Relaxed surfaces of Mg21Ca11O36Na2Ga2 (P-3m1)

Miller indices refer to the conventional cell with roughly a = 6.2 Å, c = 22.9 Å. A slab's termination, or an adsorbate's site, needn't be the most stable one. Unless it was free, the lattice is the bulk crystal's, which may come from another functional.

A (10-11) slab (22 Ca, 4 Ga, 42 Mg, 4 Na and 72 O atoms), relaxed in r2SCAN with the first 52 atoms held:
144
Lattice="6.2378 0 0 3.1189 23.5639 0 0 0 25.5768" pbc="T T F"
O 1.559 9.305 11.021
O 4.678 9.305 11.021
Mg 3.119 21.087 11.021
Ca 6.238 21.087 11.021
Mg 1.562 2.564 11.282
Mg 4.676 2.564 11.282
O 3.119 14.638 11.378
O 6.238 14.648 11.354
O 4.557 19.587 11.521
O 7.919 19.587 11.521
Mg 3.119 7.939 11.624
Mg 6.238 7.935 11.623
O 6.238 1.267 11.903
Ca 4.682 13.033 11.897
Ca 7.794 13.033 11.897
O 3.119 1.32 12.041
O 1.555 6.574 12.23
O 4.683 6.574 12.23
Mg 3.119 18.233 12.156
Na 6.238 18.171 12.184
O 3.119 11.41 12.442
O 6.238 11.415 12.448
Mg 4.643 23.336 12.454
Mg 7.833 23.336 12.454
Ca 3.119 4.959 12.768
Ca 6.238 4.95 12.77
O 4.572 16.629 12.809
O 7.903 16.629 12.809
O 3.119 22.016 12.945
Mg 1.559 10.055 13.047
Mg 4.678 10.055 13.047
O 6.238 22.112 13.112
O 1.582 3.344 13.33
O 4.656 3.344 13.33
Mg 6.238 15.428 13.385
Ga 3.119 15.457 13.395
O 3.119 8.686 13.65
O 6.238 8.686 13.65
Ca 4.678 20.468 13.65
Ca 7.797 20.468 13.65
Ga 3.119 1.915 13.905
Mg 6.238 1.944 13.914
O 4.656 14.027 13.97
O 7.82 14.027 13.97
O 3.119 18.824 14.188
Mg 1.559 7.316 14.252
Mg 4.678 7.316 14.252
O 6.238 18.92 14.354
O 1.665 0.743 14.491
O 4.572 0.743 14.491
Ca 3.119 12.412 14.532
Ca 6.238 12.421 14.53
Ca 6.239 5.542 7.184
O 6.244 22.911 7.533
O 7.666 17.627 7.719
O 3.085 23.097 7.935
Mg 1.568 10.989 8.015
Mg 4.688 10.983 8.009
O 1.432 4.305 8.08
O 4.811 4.302 8.08
Ca 7.799 21.576 8.141
Ca 4.656 21.624 8.178
Mg 2.978 16.626 8.345
O 4.778 15.524 8.446
Ga 6.423 16.543 8.429
O 3.126 9.853 8.499
O 6.247 9.866 8.531
Mg 3.118 3.092 8.737
O 7.81 15.201 8.836
Ga 6.238 3.089 8.902
O 3.131 20.021 8.995
O 6.183 20.005 9.003
Ca 3.16 13.713 9.096
Ca 6.234 13.687 9.099
O 6.238 7.118 9.15
Mg 1.579 8.466 9.154
Mg 4.66 8.465 9.155
O 1.441 1.957 9.376
O 4.793 1.958 9.379
Mg 7.785 18.9 9.498
Na 3.123 0.346 9.57
O 3.119 7.258 9.598
O 4.682 12.076 9.719
O 7.824 12.093 9.702
Mg 4.644 18.947 9.698
Mg 6.223 0.307 9.768
Ca 1.604 5.543 9.992
Ca 4.634 5.542 9.991
O 6.192 17.259 10.131
O 3.166 17.302 10.192
Mg 3.121 10.666 10.528
Mg 6.238 10.659 10.534
O 4.554 22.508 10.522
O 7.914 22.505 10.528
O 3.118 3.987 10.661
O 6.238 4.026 10.696
Mg 7.818 16.003 10.886
Mg 4.68 16.063 10.882
O 3.119 5.9 14.817
O 6.239 5.903 14.836
Mg 4.666 17.526 14.813
Mg 7.789 17.513 14.833
O 4.682 10.857 14.937
O 1.563 10.864 15.024
Na 3.106 22.768 15.038
Mg 6.217 22.761 15.043
O 3.09 16.12 15.232
O 6.288 16.178 15.308
Ca 1.53 4.442 15.619
Ca 4.71 4.444 15.62
Mg 3.169 9.543 15.753
Mg 6.203 9.513 15.765
O 6.241 2.648 15.923
Mg 7.807 14.656 15.891
O 4.793 21.328 15.927
O 7.627 21.298 15.956
O 1.551 8.091 16.109
O 4.686 8.078 16.099
Mg 4.717 14.744 16.201
Mg 6.221 19.674 16.216
Mg 1.553 1.525 16.418
Mg 4.693 1.522 16.419
O 3.122 2.822 16.441
Ca 3.07 19.665 16.424
O 6.313 13.439 16.525
O 3.087 13.498 16.573
Mg 3.115 6.933 16.712
O 4.774 18.428 16.741
Mg 6.241 6.854 16.831
O 7.639 18.283 16.868
O 3.097 0.077 17.069
Mg 6.09 17.062 17.193
O 6.212 0.1 17.257
Ca 1.572 11.795 17.297
Mg 4.658 22.529 17.414
Mg 7.767 22.53 17.425
O 1.636 5.633 17.506
O 4.603 5.636 17.506
O 3.244 10.463 17.55
O 6.136 10.457 17.551
Ca 4.695 12.069 17.556
Na 3.207 16.883 17.706
O 5.015 15.699 17.905
Ca 3.121 4.504 18.422

A (10-11) slab (22 Ca, 4 Ga, 42 Mg, 4 Na and 72 O atoms), relaxed in r2SCAN with the first 52 atoms held:
144
Lattice="6.2378 0 0 3.1189 23.5639 0 0 0 25.5768" pbc="T T F"
O 1.559 9.305 11.021
O 4.678 9.305 11.021
Mg 3.119 21.087 11.021
Ca 6.238 21.087 11.021
Mg 1.562 2.564 11.282
Mg 4.676 2.564 11.282
O 3.119 14.638 11.378
O 6.238 14.648 11.354
O 4.557 19.587 11.521
O 7.919 19.587 11.521
Mg 3.119 7.939 11.624
Mg 6.238 7.935 11.623
O 6.238 1.267 11.903
Ca 4.682 13.033 11.897
Ca 7.794 13.033 11.897
O 3.119 1.32 12.041
O 1.555 6.574 12.23
O 4.683 6.574 12.23
Mg 3.119 18.233 12.156
Na 6.238 18.171 12.184
O 3.119 11.41 12.442
O 6.238 11.415 12.448
Mg 4.643 23.336 12.454
Mg 7.833 23.336 12.454
Ca 3.119 4.959 12.768
Ca 6.238 4.95 12.77
O 4.572 16.629 12.809
O 7.903 16.629 12.809
O 3.119 22.016 12.945
Mg 1.559 10.055 13.047
Mg 4.678 10.055 13.047
O 6.238 22.112 13.112
O 1.582 3.344 13.33
O 4.656 3.344 13.33
Mg 6.238 15.428 13.385
Ga 3.119 15.457 13.395
O 3.119 8.686 13.65
O 6.238 8.686 13.65
Ca 4.678 20.468 13.65
Ca 7.797 20.468 13.65
Ga 3.119 1.915 13.905
Mg 6.238 1.944 13.914
O 4.656 14.027 13.97
O 7.82 14.027 13.97
O 3.119 18.824 14.188
Mg 1.559 7.316 14.252
Mg 4.678 7.316 14.252
O 6.238 18.92 14.354
O 1.665 0.743 14.491
O 4.572 0.743 14.491
Ca 3.119 12.412 14.532
Ca 6.238 12.421 14.53
Ca 6.238 5.541 7.183
O 6.239 22.879 7.504
O 7.664 17.627 7.715
Mg 1.569 10.988 8.021
Mg 4.688 10.981 8.016
O 3.088 23.089 7.956
O 1.43 4.306 8.079
O 4.809 4.305 8.079
Ca 7.801 21.584 8.133
Ca 4.654 21.626 8.171
Mg 2.978 16.632 8.345
O 4.777 15.523 8.444
Ga 6.421 16.546 8.428
O 3.126 9.854 8.497
O 6.247 9.867 8.529
Mg 3.118 3.096 8.739
O 7.811 15.202 8.832
Ga 6.238 3.088 8.903
O 3.13 20.016 8.992
O 6.183 20.005 9.006
Ca 3.162 13.723 9.104
Ca 6.235 13.695 9.108
O 6.237 7.12 9.15
Mg 1.578 8.464 9.155
Mg 4.659 8.462 9.157
O 1.444 1.958 9.375
O 4.792 1.96 9.377
Na 3.123 0.339 9.549
Mg 7.784 18.906 9.496
O 3.118 7.259 9.597
O 4.682 12.077 9.715
O 7.825 12.095 9.699
Mg 4.644 18.953 9.696
Mg 6.225 0.305 9.778
Ca 1.603 5.543 9.993
Ca 4.634 5.542 9.993
O 6.192 17.256 10.132
O 3.166 17.299 10.193
Mg 3.121 10.665 10.531
Mg 6.238 10.659 10.537
O 4.555 22.509 10.525
O 7.913 22.507 10.53
O 3.118 3.989 10.661
O 6.238 4.026 10.695
Mg 7.818 16.008 10.886
Mg 4.68 16.066 10.884
O 3.119 5.899 14.816
O 6.239 5.902 14.834
Mg 4.666 17.524 14.815
Mg 7.79 17.514 14.833
O 1.562 10.863 15.011
O 4.681 10.86 14.954
Na 3.107 22.768 15.038
Mg 6.218 22.761 15.043
O 3.089 16.121 15.232
O 6.289 16.179 15.31
Ca 1.53 4.442 15.618
Ca 4.71 4.443 15.619
Mg 3.153 9.539 15.752
Mg 6.215 9.509 15.767
O 6.241 2.648 15.922
Mg 7.807 14.654 15.89
O 4.794 21.329 15.926
O 7.628 21.3 15.955
O 1.551 8.085 16.105
O 4.687 8.076 16.099
Mg 4.719 14.735 16.219
Mg 6.221 19.677 16.215
Mg 1.552 1.525 16.418
Mg 4.693 1.522 16.419
O 3.122 2.821 16.438
Ca 3.071 19.667 16.422
O 6.307 13.44 16.517
O 3.09 13.499 16.572
Mg 3.117 6.932 16.712
O 4.774 18.43 16.739
Mg 6.241 6.852 16.831
O 7.64 18.288 16.868
O 3.097 0.077 17.069
Mg 6.094 17.068 17.19
O 6.212 0.101 17.256
Ca 1.57 11.815 17.328
Mg 4.659 22.53 17.415
Mg 7.767 22.531 17.425
O 1.636 5.631 17.506
O 4.603 5.633 17.506
O 3.206 10.449 17.543
Ca 4.693 12.002 17.501
O 6.174 10.442 17.552
Na 3.204 16.889 17.706
O 5.015 15.713 17.912
Ca 3.121 4.503 18.422

A (10-11) slab (22 Ca, 4 Ga, 42 Mg, 4 Na and 72 O atoms), relaxed in r2SCAN with the first 54 atoms held:
144
Lattice="6.2378 0 0 3.1189 23.5639 0 0 0 25.3984" pbc="T T F"
Mg 3.119 16.666 10.756
Ga 6.238 16.695 10.766
O 3.119 9.924 11.021
O 6.238 9.924 11.021
Ca 4.678 21.706 11.021
Ca 7.797 21.706 11.021
Mg 3.119 3.182 11.285
Ga 6.238 3.153 11.276
O 4.701 15.266 11.341
O 7.775 15.266 11.341
Mg 1.56 8.555 11.623
Mg 4.678 8.555 11.623
O 6.238 20.062 11.559
O 3.119 20.158 11.725
O 1.454 1.981 11.862
O 4.784 1.981 11.862
Ca 3.119 13.66 11.901
Ca 6.238 13.651 11.903
O 3.119 7.195 12.223
O 6.238 7.2 12.229
Mg 4.643 18.838 12.217
Mg 7.833 18.838 12.217
O 4.674 12.036 12.441
O 7.802 12.036 12.441
Na 3.119 0.439 12.487
Mg 6.238 0.377 12.515
O 6.238 17.29 12.63
Ca 1.563 5.577 12.774
Ca 4.675 5.577 12.774
O 3.119 17.343 12.768
Mg 3.119 10.675 13.048
Mg 6.238 10.671 13.047
O 4.557 22.587 13.15
O 7.919 22.587 13.15
O 3.119 3.962 13.317
O 6.238 3.972 13.292
Mg 4.68 16.046 13.389
Mg 7.795 16.046 13.389
O 1.559 9.305 13.65
O 4.678 9.305 13.65
Mg 3.119 21.087 13.65
Ca 6.238 21.087 13.65
Mg 1.562 2.564 13.911
Mg 4.676 2.564 13.911
O 3.119 14.638 14.008
O 6.238 14.648 13.983
O 4.557 19.587 14.15
O 7.919 19.587 14.15
Mg 3.119 7.939 14.253
Mg 6.238 7.935 14.253
O 6.238 1.267 14.532
Ca 4.682 13.033 14.526
Ca 7.794 13.033 14.526
O 3.119 1.32 14.67
Ca 1.56 6.438 7.261
Ca 4.677 6.438 7.261
O 6.238 18.301 7.701
O 6.238 5.145 7.945
O 1.699 0.229 7.955
O 4.539 0.229 7.955
O 3.119 5.143 7.964
Mg 3.119 11.613 7.989
Mg 6.238 11.623 7.996
Ca 3.119 22.378 8.029
Mg 4.84 17.207 8.36
Mg 7.636 17.207 8.36
Mg 6.238 22.488 8.447
O 1.559 10.467 8.53
O 4.679 10.467 8.53
O 3.119 16.062 8.573
Mg 1.583 3.657 8.798
Mg 4.655 3.657 8.798
O 6.238 15.813 8.888
O 4.786 20.996 8.862
O 7.689 20.996 8.862
Mg 3.119 9.135 9.124
Mg 6.238 9.139 9.122
Ca 4.646 14.348 9.103
Ca 7.83 14.348 9.103
Mg 6.238 19.695 9.086
O 1.562 7.739 9.235
O 4.675 7.739 9.235
O 3.119 2.564 9.405
O 6.238 2.595 9.439
Na 3.119 19.561 9.507
O 3.119 12.665 9.73
O 6.238 12.671 9.718
Mg 1.595 0.971 9.789
Mg 4.643 0.971 9.789
Ca 3.119 6.151 10.107
Ca 6.238 6.166 10.098
O 4.72 17.831 10.252
O 7.756 17.831 10.252
O 6.238 23.275 10.406
Mg 1.559 11.324 10.514
Mg 4.679 11.324 10.514
O 3.119 23.353 10.511
O 1.537 4.638 10.635
O 4.701 4.638 10.635
Mg 3.119 18.139 14.68
Na 6.238 18.124 14.74
O 1.555 6.552 14.785
O 4.683 6.552 14.785
O 6.238 11.502 14.948
O 3.119 11.483 15.006
Mg 4.583 23.396 15.032
Mg 7.892 23.396 15.032
O 4.608 16.709 15.394
O 7.868 16.709 15.394
Mg 1.518 10.18 15.738
Mg 4.72 10.18 15.738
Ca 6.238 5.141 15.758
Ca 3.119 5.218 15.785
Mg 6.238 15.306 15.832
O 3.119 22.018 15.781
O 6.238 22.057 15.917
O 1.603 3.315 15.99
O 4.635 3.315 15.99
O 3.119 8.774 16.089
O 6.238 8.79 16.073
Ga 3.119 15.307 16.208
Ga 3.119 2.232 16.312
Ca 4.684 20.347 16.276
Ca 7.791 20.347 16.276
Mg 6.238 2.103 16.414
O 4.661 14.166 16.555
O 7.815 14.166 16.555
O 3.119 18.945 16.796
Mg 1.493 7.637 16.925
Mg 4.745 7.637 16.925
O 1.624 0.856 17.062
O 4.614 0.856 17.062
O 6.238 18.709 17.138
Mg 4.528 17.572 17.206
Mg 7.948 17.572 17.206
Mg 6.238 23.336 17.332
O 6.238 6.465 17.425
O 3.119 6.672 17.421
Ca 3.119 12.367 17.405
O 1.493 11.066 17.521
O 4.745 11.066 17.521
Ca 6.238 12.543 17.469
O 3.119 16.378 17.792
Na 3.119 23.161 17.825

A (10-11) slab (22 Ca, 4 Ga, 42 Mg, 4 Na and 72 O atoms), relaxed in r2SCAN with the first 54 atoms held:
144
Lattice="6.2378 0 0 3.1189 23.5639 0 0 0 25.3984" pbc="T T F"
Mg 3.119 16.666 10.756
Ga 6.238 16.695 10.766
O 3.119 9.924 11.021
O 6.238 9.924 11.021
Ca 4.678 21.706 11.021
Ca 7.797 21.706 11.021
Mg 3.119 3.182 11.285
Ga 6.238 3.153 11.276
O 4.701 15.266 11.341
O 7.775 15.266 11.341
Mg 1.56 8.555 11.623
Mg 4.678 8.555 11.623
O 6.238 20.062 11.559
O 3.119 20.158 11.725
O 1.454 1.981 11.862
O 4.784 1.981 11.862
Ca 3.119 13.66 11.901
Ca 6.238 13.651 11.903
O 3.119 7.195 12.223
O 6.238 7.2 12.229
Mg 4.643 18.838 12.217
Mg 7.833 18.838 12.217
O 4.674 12.036 12.441
O 7.802 12.036 12.441
Na 3.119 0.439 12.487
Mg 6.238 0.377 12.515
O 6.238 17.29 12.63
Ca 1.563 5.577 12.774
Ca 4.675 5.577 12.774
O 3.119 17.343 12.768
Mg 3.119 10.675 13.048
Mg 6.238 10.671 13.047
O 4.557 22.587 13.15
O 7.919 22.587 13.15
O 3.119 3.962 13.317
O 6.238 3.972 13.292
Mg 4.68 16.046 13.389
Mg 7.795 16.046 13.389
O 1.559 9.305 13.65
O 4.678 9.305 13.65
Mg 3.119 21.087 13.65
Ca 6.238 21.087 13.65
Mg 1.562 2.564 13.911
Mg 4.676 2.564 13.911
O 3.119 14.638 14.008
O 6.238 14.648 13.983
O 4.557 19.587 14.15
O 7.919 19.587 14.15
Mg 3.119 7.939 14.253
Mg 6.238 7.935 14.253
O 6.238 1.267 14.532
Ca 4.682 13.033 14.526
Ca 7.794 13.033 14.526
O 3.119 1.32 14.67
Ca 1.561 6.43 7.255
Ca 4.677 6.43 7.255
O 6.238 18.302 7.696
O 6.238 5.143 7.944
O 1.698 0.223 7.959
O 4.54 0.223 7.959
O 3.119 5.14 7.964
Mg 3.119 11.611 8.005
Mg 6.238 11.621 8.011
Ca 3.119 22.382 8.021
Mg 4.84 17.212 8.357
Mg 7.636 17.212 8.357
Mg 6.238 22.489 8.448
O 1.559 10.47 8.524
O 4.679 10.47 8.524
O 3.119 16.059 8.568
Mg 1.584 3.654 8.799
Mg 4.654 3.654 8.799
O 6.238 15.812 8.879
O 4.784 20.997 8.859
O 7.692 20.997 8.859
Mg 3.119 9.128 9.124
Mg 6.238 9.131 9.121
Ca 4.645 14.358 9.113
Ca 7.831 14.358 9.113
Mg 6.238 19.703 9.077
O 1.562 7.743 9.232
O 4.676 7.743 9.232
O 3.119 2.563 9.404
O 6.238 2.597 9.438
Na 3.119 19.568 9.507
O 3.119 12.666 9.726
O 6.238 12.672 9.714
Mg 1.595 0.968 9.793
Mg 4.643 0.968 9.793
Ca 3.119 6.148 10.105
Ca 6.238 6.163 10.097
O 4.719 17.825 10.249
O 7.756 17.825 10.249
O 6.238 23.275 10.406
Mg 1.559 11.321 10.52
Mg 4.679 11.321 10.52
O 3.119 23.355 10.509
O 1.538 4.641 10.633
O 4.7 4.641 10.633
Mg 3.119 18.15 14.682
Na 6.238 18.127 14.744
O 1.554 6.553 14.785
O 4.683 6.553 14.785
O 3.119 11.486 14.984
O 6.238 11.5 14.968
Mg 4.588 23.395 15.039
Mg 7.888 23.395 15.039
O 4.606 16.704 15.39
O 7.869 16.704 15.39
Mg 1.544 10.179 15.743
Mg 4.694 10.179 15.743
Ca 6.238 5.136 15.762
Ca 3.119 5.195 15.772
Mg 6.238 15.306 15.834
O 3.119 22.016 15.779
O 6.238 22.062 15.906
O 1.603 3.314 15.989
O 4.635 3.314 15.989
O 3.119 8.776 16.081
O 6.238 8.789 16.076
Ga 3.119 15.318 16.194
Ga 3.119 2.216 16.319
Ca 4.684 20.356 16.285
Ca 7.792 20.356 16.285
Mg 6.238 2.096 16.412
O 4.662 14.166 16.55
O 7.814 14.166 16.55
O 3.119 18.94 16.783
Mg 1.517 7.629 16.91
Mg 4.721 7.629 16.91
O 1.63 0.854 17.056
O 4.607 0.854 17.056
O 6.238 18.7 17.131
Mg 4.528 17.574 17.204
Mg 7.948 17.574 17.204
O 6.238 6.49 17.415
O 3.119 6.629 17.418
Ca 6.238 12.501 17.425
Mg 6.238 23.318 17.357
O 1.535 11.076 17.518
O 4.703 11.076 17.518
Ca 3.119 12.441 17.453
O 3.119 16.375 17.786
Na 3.119 23.163 17.842

A (10-10) slab (22 Ca, 4 Ga, 42 Mg, 4 Na and 72 O atoms), relaxed in r2SCAN with the first 60 atoms held:
144
Lattice="6.2378 0 0 0 22.9363 0 0 0 25.8242" pbc="T T F"
O 1.681 21.591 11.102
O 4.557 21.591 11.102
Mg 1.595 2.518 11.152
Mg 4.643 2.518 11.152
O 1.537 6.195 11.186
O 4.701 6.195 11.186
Mg 1.56 10.273 11.172
Mg 4.678 10.273 11.172
O 1.564 13.849 11.17
O 4.674 13.849 11.17
Mg 1.557 17.97 11.174
Mg 4.68 17.97 11.174
O 3.119 1.345 11.933
Mg 3.119 20.419 12.032
O 0 1.477 12.073
Ga 0 4.936 12.073
Mg 3.119 4.967 12.075
O 0 9.093 12.073
O 3.119 9.087 12.068
Mg 0 12.659 12.073
Mg 3.119 12.663 12.073
O 0 16.745 12.073
O 3.119 16.741 12.099
Na 0 20.365 12.073
O 1.454 3.929 12.912
O 4.784 3.929 12.912
Ca 1.559 0 12.973
Ca 4.678 0 12.973
Ca 1.563 7.639 12.975
Ca 4.675 7.639 12.975
O 1.559 11.468 12.973
O 4.678 11.468 12.973
Ca 1.556 15.298 12.971
Ca 4.682 15.298 12.971
O 1.665 19.007 13.034
O 4.572 19.007 13.034
O 0 6.195 13.848
Mg 0 2.518 13.915
Na 3.119 2.572 13.874
O 3.119 6.191 13.874
Mg 0 10.273 13.874
Mg 3.119 10.277 13.874
O 0 13.849 13.879
O 3.119 13.843 13.874
Mg 0 17.97 13.871
Ga 3.119 18 13.874
O 3.119 21.459 13.874
O 0 21.591 14.014
O 1.438 1.345 14.844
O 4.8 1.345 14.844
Mg 1.562 4.967 14.773
Mg 4.676 4.967 14.773
O 1.555 9.087 14.776
O 4.683 9.087 14.776
Mg 1.559 12.663 14.774
Mg 4.678 12.663 14.774
O 1.582 16.741 14.761
O 4.656 16.741 14.761
Mg 1.524 20.419 14.795
Mg 4.714 20.419 14.795
Ca 1.723 5.615 6.894
Ca 1.608 13.221 6.942
Ca 1.447 20.963 6.932
Ca 4.796 7.463 7.484
Ca 4.745 15.224 7.537
Ca 4.523 22.71 7.51
O 1.864 3.743 7.738
O 4.678 11.257 7.788
O 4.835 18.776 7.773
O 1.595 19.053 7.81
O 1.563 11.43 7.886
O 0.029 13.94 8.347
O 3.178 13.973 8.309
Na 0.127 2.544 8.377
O 0.044 6.079 8.371
O 3.283 6.177 8.39
O 6.135 21.523 8.35
O 3.034 21.505 8.453
Mg 0.017 10.405 8.569
Mg 3.104 10.4 8.565
Mg 3.157 18.036 8.597
Ga 0.125 18.126 8.587
Mg 2.946 2.509 8.748
O 4.537 1.359 9.063
O 4.703 8.902 9.17
Mg 4.676 12.649 9.234
O 4.622 16.612 9.269
O 1.471 16.876 9.305
O 1.566 9.141 9.362
Mg 4.671 20.351 9.35
O 1.667 1.317 9.508
Mg 1.563 4.927 9.505
Mg 4.71 5.103 9.517
Mg 1.535 12.593 9.583
Mg 1.646 20.359 9.567
Ca 0.072 7.684 10.185
Ca 3.075 7.684 10.157
Ca 0.012 15.296 10.219
Ca 3.047 15.283 10.188
O 0.015 19.104 10.22
Ca 0.018 22.929 10.183
O 3.184 3.824 10.289
O 6.216 3.896 10.35
O 3.124 11.475 10.334
O 6.224 11.471 10.337
O 3.151 19.128 10.309
Mg 3.041 22.896 10.27
O 3.111 11.528 15.402
O 3.117 19.096 15.481
O 0.1 3.942 15.636
O 0 11.522 15.619
O 6.236 19.192 15.601
O 3.066 4.014 15.664
Mg 6.194 0.07 15.779
Ca 3.113 7.647 15.813
Ca 3.121 0.12 16.034
Ca 0.041 7.749 16.031
Ca 0 15.394 16.002
Ca 3.119 15.363 16.112
Mg 1.33 2.447 16.464
O 4.668 6.242 16.469
Mg 1.556 10.276 16.51
Mg 4.714 10.255 16.514
Mg 1.567 17.89 16.45
Mg 4.669 17.89 16.45
O 1.489 21.515 16.55
O 4.736 21.508 16.56
O 1.584 13.645 16.734
O 4.658 13.648 16.729
O 1.669 6.046 16.932
Mg 6.237 20.546 17.055
Ga 3.292 5.036 17.181
Mg 3.125 12.486 17.186
Mg 0 12.702 17.186
O 6.071 1.438 17.253
Mg 6.091 5.033 17.272
O 0.023 9.427 17.324
O -0.001 17.104 17.281
O 3.118 17.158 17.339
O 2.763 1.751 17.523
Na 3.11 20.397 17.557
Mg 4.501 2.404 17.691
O 3.139 10.606 17.699
O 4.552 4.271 18.255

A (0001) slab (11 Ca, 2 Ga, 21 Mg, 2 Na and 36 O atoms), relaxed in r2SCAN with the first 44 atoms held:
72
Lattice="6.2378 0 0 -3.1189 5.4021 0 0 0 37.9646" pbc="T T F"
Mg 1.524 0.88 12.631
Mg 4.714 0.88 12.631
Na 0 3.601 12.577
Mg 3.119 3.643 12.631
O 3.119 1.801 13.672
O 0 1.66 13.804
O -1.681 4.572 13.804
O 1.681 4.572 13.804
Mg 0 0 15.149
Ca 3.119 0 15.149
Ca -1.559 2.701 15.149
Ca 1.559 2.701 15.149
O 1.438 0.83 16.494
O 4.8 0.83 16.494
O 3.119 3.742 16.494
O 0 3.601 16.626
Mg 0 1.759 17.666
Na 3.119 1.801 17.72
Mg -1.595 4.522 17.666
Mg 1.595 4.522 17.666
O 0 0 18.995
O -1.454 2.762 19.078
O 1.454 2.762 19.078
O 0 5.28 19.078
Mg 1.562 0.902 20.115
Mg 4.676 0.902 20.115
Ga 0 3.601 20.085
Mg 3.119 3.599 20.115
O 0 1.827 21.344
O 3.119 1.801 21.34
O -1.537 4.489 21.344
O 1.537 4.489 21.344
Ca 0 0 22.779
Ca 3.119 0.004 22.788
Ca 1.563 2.699 22.788
Ca 4.675 2.699 22.788
O 1.555 0.898 24.236
O 4.683 0.898 24.236
O 0 3.601 24.242
O 3.119 3.606 24.236
Mg 0 1.801 25.422
Mg 3.119 1.801 25.426
Mg -1.56 4.502 25.422
Mg 1.56 4.502 25.422
Ca 3.099 0.018 7.833
Ca 4.653 2.71 7.833
O 4.741 0.864 8.86
O -0.034 3.621 8.951
O 1.696 0.904 9.082
O 3.184 3.481 9.082
Mg 0.087 1.737 10.11
Mg 1.658 4.458 10.11
Mg -1.568 4.507 10.238
Ga 3.058 1.836 10.262
O 3.163 0.12 11.246
O 4.597 2.602 11.246
O 1.638 2.655 11.282
O -3.097 5.39 11.326
O 6.233 0.003 26.597
O -1.552 2.695 26.607
O 1.556 2.703 26.596
O 0.009 5.398 26.607
Mg 1.605 0.874 27.751
Mg 3.164 3.575 27.751
Mg 4.598 0.947 27.889
Mg -0.081 3.648 27.889
O 3.06 1.835 28.894
O -1.618 4.535 28.893
O 0.044 1.775 29.026
O 1.604 4.476 29.026
Ca 1.637 2.656 30.125
Ca -3.041 5.357 30.124
